Relaxed structures: R-3m GeSb2Te4(0001) on Fm-3m MgO(100)

5 cells of GeSb2Te4(0001) on 9 of MgO(100), with [1-210] along [001]; the film is strained by +2.1% and −1.8% in the plane and −0.1% along its normal. The learned potential PET-MAD placed the film on the substrate, for up to three pairs of terminations. DFT then relaxed up to 6 Å on each side of the interface, with the rest of the substrate held and the rest of the film rigid, and the same atoms of each slab alone.

The strained slab of R-3m GeSb2Te4(0001) alone (10 Ge, 20 Sb and 40 Te atoms), relaxed in r2SCAN+rVV10:
70
Lattice="2.9591 2.9591 0 -14.7953 11.8363 0 0 0 38.4" pbc="T T F"
Te 1.024 3.478 6.942
Te -3.119 4.661 6.943
Te -7.262 5.845 6.943
Te -8.445 9.988 6.945
Te -12.589 11.172 6.942
Sb 0.469 1.074 8.639
Sb -0.714 5.216 8.639
Sb -4.858 6.4 8.639
Sb -8.999 7.584 8.639
Sb -10.185 11.727 8.639
Te -1.295 2.837 10.639
Te -2.478 6.979 10.639
Te -6.621 8.164 10.639
Te -10.764 9.347 10.638
Te -11.947 13.49 10.639
Ge 1.116 3.383 12.32
Ge -3.027 4.567 12.32
Ge -7.17 5.751 12.32
Ge -8.353 9.893 12.32
Ge -12.496 11.077 12.32
Te 0.527 1.015 14.007
Te -0.656 5.158 14.007
Te -4.799 6.341 14.007
Te -8.942 7.525 14.007
Te -10.125 11.668 14.007
Sb -1.234 2.775 16.013
Sb -2.417 6.918 16.013
Sb -6.56 8.101 16.013
Sb -10.703 9.285 16.013
Sb -11.886 13.428 16.013
Te 1.14 3.359 17.708
Te -3.003 4.543 17.708
Te -7.146 5.727 17.708
Te -8.329 9.869 17.708
Te -12.472 11.053 17.708
Te 0.494 1.049 20.668
Te -0.69 5.192 20.668
Te -4.833 6.376 20.668
Te -8.975 7.559 20.668
Te -10.159 11.702 20.668
Sb -1.272 2.813 22.365
Sb -2.455 6.956 22.365
Sb -6.598 8.139 22.365
Sb -10.741 9.323 22.365
Sb -11.924 13.466 22.365
Te 1.105 3.395 24.372
Te -3.038 4.579 24.372
Te -7.181 5.762 24.372
Te -8.364 9.905 24.372
Te -12.507 11.089 24.372
Ge 0.524 1.016 26.061
Ge -0.659 5.159 26.061
Ge -4.802 6.343 26.061
Ge -8.945 7.526 26.061
Ge -10.128 11.669 26.061
Te -1.218 2.761 27.72
Te -2.402 6.904 27.72
Te -6.544 8.088 27.72
Te -10.687 9.271 27.72
Te -11.871 13.414 27.72
Sb 1.191 3.317 29.74
Sb -2.952 4.5 29.74
Sb -7.094 5.684 29.74
Sb -8.278 9.827 29.74
Sb -12.421 11.01 29.74
Te 0.615 0.929 31.438
Te -0.569 5.072 31.438
Te -4.711 6.256 31.438
Te -8.854 7.44 31.438
Te -10.037 11.582 31.438
